Relaxed structures: Pmmn Ag3Sn(100) on Cmmm BiTi8O7(010)

3 cells of Ag3Sn(100) on 4 of BiTi8O7(010), with [010] along [001]; the film is strained by +0.6% and +0.1% in the plane and −0.1% along its normal. The learned potential PET-MAD placed the film on the substrate, for up to three pairs of terminations. DFT then relaxed up to 6 Å on each side of the interface, with the rest of the substrate held and the rest of the film rigid, and the same atoms of each slab alone.

The interface (45 Ag, 8 Bi, 56 O, 15 Sn and 64 Ti atoms), relaxed in r2SCAN+rVV10:
188
Lattice="6.0243 0 0 0 15.595 0 0 0 40.32" pbc="T T F"
O 1.508 2.413 6.64
O 4.52 2.413 6.64
O 1.51 5.392 6.64
O 4.522 5.392 6.64
O 1.508 10.211 6.64
O 4.52 10.211 6.64
O 1.51 13.189 6.64
O 4.522 13.189 6.64
O 1.508 0.005 7.548
O 4.52 0.005 7.548
Ti 0.003 1.487 7.453
Ti 3.015 1.487 7.453
Ti 0.004 6.32 7.453
Ti 3.016 6.32 7.453
O 1.508 7.803 7.548
O 4.52 7.803 7.548
Ti 0.003 9.285 7.453
Ti 3.015 9.285 7.453
Ti 0.004 14.117 7.453
Ti 3.016 14.117 7.453
Ti 1.509 3.904 7.852
Ti 4.521 3.904 7.852
Ti 1.509 11.701 7.852
Ti 4.521 11.701 7.852
Ti 1.507 0.005 9.536
Ti 4.519 0.005 9.536
Ti 1.507 7.802 9.536
Ti 4.519 7.802 9.536
O 1.509 3.905 9.886
O 4.521 3.905 9.886
O 1.509 11.703 9.886
O 4.521 11.703 9.886
Ti 0.004 2.479 9.998
Ti 3.016 2.479 9.998
Ti 0.005 5.33 9.998
Ti 3.017 5.33 9.998
Ti 0.004 10.277 9.998
Ti 3.016 10.277 9.998
Ti 0.005 13.127 9.998
Ti 3.017 13.127 9.998
O 1.51 1.419 10.9
O 4.522 1.419 10.9
O 1.511 6.388 10.901
O 4.523 6.388 10.901
O 1.51 9.216 10.9
O 4.522 9.216 10.9
O 1.511 14.185 10.901
O 4.523 14.185 10.901
O 0 0 12.906
O 3.012 0 12.906
Ti 1.506 1.369 12.906
Ti 4.518 1.369 12.906
Bi 0 3.899 12.906
Bi 3.012 3.899 12.906
Ti 1.506 6.428 12.906
Ti 4.518 6.428 12.906
O 0 7.797 12.906
O 3.012 7.797 12.906
Ti 1.506 9.167 12.906
Ti 4.518 9.167 12.906
Bi 0 11.696 12.906
Bi 3.012 11.696 12.906
Ti 1.506 14.226 12.906
Ti 4.518 14.226 12.906
O 1.506 1.374 14.915
O 4.518 1.374 14.915
O 1.506 6.423 14.915
O 4.518 6.423 14.915
O 1.506 9.172 14.915
O 4.518 9.172 14.915
O 1.506 14.221 14.915
O 4.518 14.221 14.915
Ti 0 2.465 15.773
Ti 3.012 2.465 15.773
Ti 0 5.332 15.773
Ti 3.012 5.332 15.773
Ti 0 10.263 15.773
Ti 3.012 10.263 15.773
Ti 0 13.13 15.773
Ti 3.012 13.13 15.773
O 1.506 3.899 15.873
O 4.518 3.899 15.873
O 1.506 11.696 15.873
O 4.518 11.696 15.873
Ti 1.506 0 16.334
Ti 4.518 0 16.334
Ti 1.506 7.797 16.334
Ti 4.518 7.797 16.334
Ti 1.512 3.899 17.864
Ti 4.528 3.898 17.866
Ti 1.499 11.694 17.877
Ti 4.511 11.694 17.878
O 1.522 7.798 18.328
O 4.505 7.8 18.327
O 1.515 15.593 18.322
O 4.511 15.592 18.32
Ti 0.012 1.438 18.416
Ti 3.026 1.436 18.417
Ti 0.012 6.361 18.422
Ti 3.027 6.357 18.419
Ti 3.001 9.241 18.431
Ti 6.014 9.23 18.418
Ti 3.001 14.152 18.427
Ti 6.013 14.158 18.41
O 1.539 2.514 19.249
O 4.531 2.515 19.256
O 1.54 5.281 19.254
O 4.532 5.28 19.26
O 1.483 10.305 19.279
O 4.502 10.303 19.276
O 1.482 13.086 19.272
O 4.503 13.088 19.272
O 0.089 3.89 21.106
O 3.076 3.897 21.147
Bi 0.007 0.048 21.169
Bi 0.003 7.746 21.177
O 2.929 11.692 21.177
O 5.935 11.695 21.176
Bi 3.014 0.005 21.318
Ti 1.576 2.566 21.276
Ti 4.588 2.581 21.301
Ti 1.566 5.223 21.281
Ti 4.589 5.204 21.303
Ti 1.419 10.377 21.336
Ti 4.441 10.37 21.335
Ti 1.428 12.999 21.324
Ti 4.439 13.02 21.327
Bi 3.011 7.79 21.386
Ag 0.323 1.38 23.807
Ag 0.292 6.351 23.786
Ag 2.599 14.162 23.849
Ag 3.298 1.454 23.851
Ag 3.262 6.287 23.885
Ag 2.588 9.267 23.923
Sn 5.62 14.077 23.918
Ag 1.784 3.863 24
Sn 4.883 3.883 23.975
Sn 5.609 9.329 23.962
Ag 4.066 11.706 24.032
Ag 1.171 11.703 24.051
Ag 5.18 7.448 26.184
Ag 0.877 15.297 26.181
Ag 3.915 15.301 26.18
Ag 0.629 4.928 26.346
Sn 2.197 7.427 26.285
Sn 2.249 2.222 26.379
Ag 5.274 2.242 26.355
Ag 3.685 4.858 26.358
Ag 0.887 10.072 26.398
Ag 3.884 10.066 26.388
Ag 5.452 12.605 26.412
Sn 2.445 12.699 26.414
Ag 0.81 1.359 28.714
Ag 3.815 1.366 28.714
Ag 2.32 4.011 28.713
Sn 5.327 3.989 28.713
Ag 0.81 6.558 28.714
Ag 3.815 6.564 28.714
Ag 2.32 9.209 28.713
Sn 5.327 9.188 28.713
Ag 0.81 11.756 28.714
Ag 3.815 11.762 28.714
Ag 2.32 14.407 28.713
Sn 5.327 14.386 28.713
Sn 2.314 2.22 31.097
Ag 5.327 2.266 31.099
Ag 0.764 4.838 31.111
Ag 3.865 4.838 31.114
Sn 2.314 7.418 31.097
Ag 5.327 7.464 31.099
Ag 0.764 10.036 31.111
Ag 3.865 10.036 31.114
Sn 2.314 12.616 31.097
Ag 5.327 12.662 31.099
Ag 0.764 15.234 31.111
Ag 3.865 15.234 31.114
Ag 0.783 1.386 33.437
Ag 3.847 1.386 33.438
Ag 0.783 6.584 33.437
Ag 3.847 6.584 33.438
Ag 0.783 11.783 33.437
Ag 3.847 11.783 33.438
Ag 2.313 4.031 33.455
Ag 2.313 9.229 33.455
Ag 2.313 14.427 33.455
Sn 5.326 4.019 33.701
Sn 5.326 9.217 33.701
Sn 5.326 14.416 33.701

The strained slab of Pmmn Ag3Sn(100) alone (45 Ag and 15 Sn atoms), relaxed in r2SCAN+rVV10:
60
Lattice="6.0243 0 0 0 15.595 0 0 0 23.04" pbc="T T F"
Sn 5.317 3.976 6.65
Sn 5.318 9.175 6.65
Sn 5.318 14.373 6.65
Ag 0.79 1.368 6.776
Ag 3.82 1.37 6.776
Ag 2.304 4.038 6.778
Ag 0.79 6.567 6.776
Ag 3.82 6.567 6.777
Ag 2.306 9.237 6.778
Ag 0.79 11.765 6.777
Ag 3.821 11.766 6.777
Ag 2.305 14.435 6.778
Sn 2.304 2.236 9.132
Ag 5.317 2.259 9.146
Ag 0.763 4.861 9.135
Ag 3.846 4.862 9.135
Sn 2.304 7.434 9.132
Ag 5.317 7.458 9.146
Ag 0.764 10.059 9.135
Ag 3.846 10.061 9.135
Sn 2.304 12.633 9.132
Ag 5.318 12.656 9.146
Ag 0.764 15.257 9.136
Ag 3.847 15.259 9.135
Ag 0.8 1.36 11.518
Ag 3.805 1.367 11.517
Ag 2.31 4.012 11.517
Sn 5.317 3.99 11.516
Ag 0.8 6.559 11.518
Ag 3.805 6.565 11.517
Ag 2.31 9.21 11.517
Sn 5.317 9.189 11.516
Ag 0.8 11.757 11.518
Ag 3.805 11.764 11.517
Ag 2.31 14.408 11.517
Sn 5.317 14.387 11.516
Sn 2.304 2.221 13.9
Ag 5.318 2.267 13.902
Ag 0.754 4.839 13.915
Ag 3.856 4.839 13.918
Sn 2.304 7.419 13.9
Ag 5.318 7.465 13.902
Ag 0.754 10.037 13.915
Ag 3.856 10.037 13.918
Sn 2.304 12.617 13.9
Ag 5.318 12.663 13.902
Ag 0.754 15.235 13.915
Ag 3.856 15.236 13.918
Ag 0.773 1.387 16.24
Ag 3.837 1.387 16.242
Ag 0.773 6.585 16.24
Ag 3.837 6.585 16.242
Ag 0.773 11.784 16.24
Ag 3.837 11.784 16.242
Ag 2.303 4.032 16.258
Ag 2.303 9.23 16.258
Ag 2.303 14.428 16.258
Sn 5.316 4.02 16.505
Sn 5.316 9.219 16.505
Sn 5.316 14.417 16.505

The interface (45 Ag, 8 Bi, 56 O, 15 Sn and 64 Ti atoms), relaxed in r2SCAN+rVV10:
188
Lattice="6.0243 0 0 0 15.595 0 0 0 40.32" pbc="T T F"
Bi 0.003 7.787 6.622
Bi 3.015 7.787 6.622
Bi 0.003 15.584 6.622
Bi 3.015 15.584 6.622
O 3.009 3.889 6.792
O 6.021 3.889 6.792
O 3.009 11.686 6.792
O 6.021 11.686 6.792
Ti 1.505 2.537 7.063
Ti 4.517 2.537 7.063
Ti 1.502 5.237 7.067
Ti 4.514 5.237 7.067
Ti 1.505 10.334 7.063
Ti 4.517 10.334 7.063
Ti 1.502 13.034 7.067
Ti 4.514 13.034 7.067
O 1.507 2.519 8.956
O 4.519 2.519 8.956
O 1.505 5.274 8.959
O 4.517 5.274 8.959
O 1.507 10.316 8.956
O 4.519 10.316 8.956
O 1.505 13.072 8.959
O 4.517 13.072 8.959
Ti 3.011 1.414 9.81
Ti 6.023 1.414 9.81
Ti 0 6.378 9.812
Ti 3.012 6.378 9.812
Ti 3.011 9.212 9.81
Ti 6.023 9.212 9.81
Ti 0 14.175 9.812
Ti 3.012 14.175 9.812
O 1.504 -0.001 9.889
O 4.516 -0.001 9.889
O 1.504 7.796 9.889
O 4.516 7.796 9.889
Ti 1.506 3.896 10.374
Ti 4.518 3.896 10.374
Ti 1.506 11.693 10.374
Ti 4.518 11.693 10.374
Ti 1.506 0 11.889
Ti 4.518 0 11.889
Ti 1.506 7.797 11.889
Ti 4.518 7.797 11.889
O 1.506 3.899 12.35
O 4.518 3.899 12.35
O 1.506 11.696 12.35
O 4.518 11.696 12.35
Ti 0 2.465 12.45
Ti 3.012 2.465 12.45
Ti 0 5.332 12.45
Ti 3.012 5.332 12.45
Ti 0 10.263 12.45
Ti 3.012 10.263 12.45
Ti 0 13.13 12.45
Ti 3.012 13.13 12.45
O 1.506 1.374 13.308
O 4.518 1.374 13.308
O 1.506 6.423 13.308
O 4.518 6.423 13.308
O 1.506 9.172 13.308
O 4.518 9.172 13.308
O 1.506 14.221 13.308
O 4.518 14.221 13.308
O 0 0 15.317
O 3.012 0 15.317
Ti 1.506 1.369 15.317
Ti 4.518 1.369 15.317
Bi 0 3.899 15.317
Bi 3.012 3.899 15.317
Ti 1.506 6.428 15.317
Ti 4.518 6.428 15.317
O 0 7.797 15.317
O 3.012 7.797 15.317
Ti 1.506 9.167 15.317
Ti 4.518 9.167 15.317
Bi 0 11.696 15.317
Bi 3.012 11.696 15.317
Ti 1.506 14.226 15.317
Ti 4.518 14.226 15.317
O 1.51 1.369 17.314
O 4.522 1.369 17.315
O 1.496 6.439 17.319
O 4.506 6.436 17.317
O 1.496 9.164 17.321
O 4.506 9.167 17.319
O 1.51 14.227 17.315
O 4.522 14.229 17.316
Ti 0.004 2.466 18.17
Ti 3.014 2.466 18.175
Ti 3 5.345 18.178
Ti 6.015 5.344 18.174
Ti 3 10.258 18.181
Ti 6.015 10.26 18.178
Ti 0.004 13.133 18.174
Ti 3.015 13.133 18.177
O 1.503 3.905 18.279
O 4.513 3.905 18.273
O 1.503 11.696 18.285
O 4.514 11.696 18.277
Ti 1.532 0.002 18.748
Ti 4.537 0.002 18.75
Ti 1.472 7.801 18.761
Ti 4.492 7.801 18.754
Ti 1.499 3.911 20.279
Ti 4.516 3.916 20.268
Ti 1.5 11.694 20.286
Ti 4.515 11.69 20.273
O 4.459 7.802 20.747
O 1.538 0.003 20.752
O 4.561 0.003 20.756
Ti 0.041 1.455 20.815
Ti 3.04 1.454 20.845
Ti 2.968 6.343 20.847
O 1.466 7.802 20.768
Ti 0.04 14.147 20.826
Ti 3.04 14.15 20.844
Ti 5.98 6.35 20.857
Ti 2.969 9.258 20.854
Ti 5.982 9.252 20.86
O 1.551 2.513 21.564
O 4.568 2.515 21.559
O 1.456 5.303 21.598
O 4.453 5.296 21.587
O 1.455 10.303 21.607
O 4.458 10.307 21.59
O 1.555 13.091 21.579
O 4.563 13.089 21.564
Ag 0.515 0.021 23.922
Ag 3.528 0.028 23.932
Sn 5.386 7.763 23.92
Sn 5.12 2.539 24.001
Ag 2.147 2.598 24.035
Ag 0.75 5.138 24.034
Ag 3.766 5.145 24.04
Ag 2.467 7.846 23.969
Ag 0.813 10.372 24.044
Ag 3.864 10.416 24.046
Ag 2.089 13.147 24.049
Sn 5.083 13.106 24.039
Sn 2.238 11.286 26.347
Sn 2.114 0.881 26.38
Ag 5.133 0.851 26.419
Ag 0.656 3.495 26.4
Ag 3.681 3.496 26.396
Sn 2.208 6.09 26.357
Ag 5.229 6.083 26.361
Ag 0.739 8.68 26.357
Ag 3.798 8.718 26.383
Ag 5.264 11.267 26.41
Ag 0.635 13.925 26.416
Ag 3.657 13.93 26.41
Ag 3.685 0.004 28.756
Ag 2.19 2.649 28.756
Sn 5.197 2.627 28.755
Ag 0.681 5.195 28.756
Ag 3.685 5.202 28.756
Ag 2.19 7.847 28.756
Sn 5.197 7.826 28.755
Ag 0.681 10.394 28.756
Ag 3.685 10.4 28.756
Ag 2.19 13.045 28.756
Sn 5.197 13.024 28.755
Ag 0.681 15.592 28.756
Sn 2.184 0.858 31.139
Ag 5.198 0.903 31.141
Sn 2.184 6.056 31.139
Ag 5.198 6.102 31.141
Sn 2.184 11.254 31.139
Ag 5.198 11.3 31.141
Ag 0.634 3.475 31.153
Ag 3.736 3.476 31.157
Ag 0.634 8.674 31.153
Ag 3.736 8.674 31.157
Ag 0.634 13.872 31.153
Ag 3.736 13.872 31.157
Ag 0.653 0.024 33.479
Ag 3.717 0.024 33.481
Ag 2.183 2.668 33.497
Ag 0.653 5.222 33.479
Ag 3.717 5.222 33.481
Ag 2.183 7.867 33.497
Ag 0.653 10.421 33.479
Ag 3.717 10.42 33.481
Ag 2.183 13.065 33.497
Sn 5.196 2.657 33.744
Sn 5.196 7.855 33.744
Sn 5.196 13.054 33.744
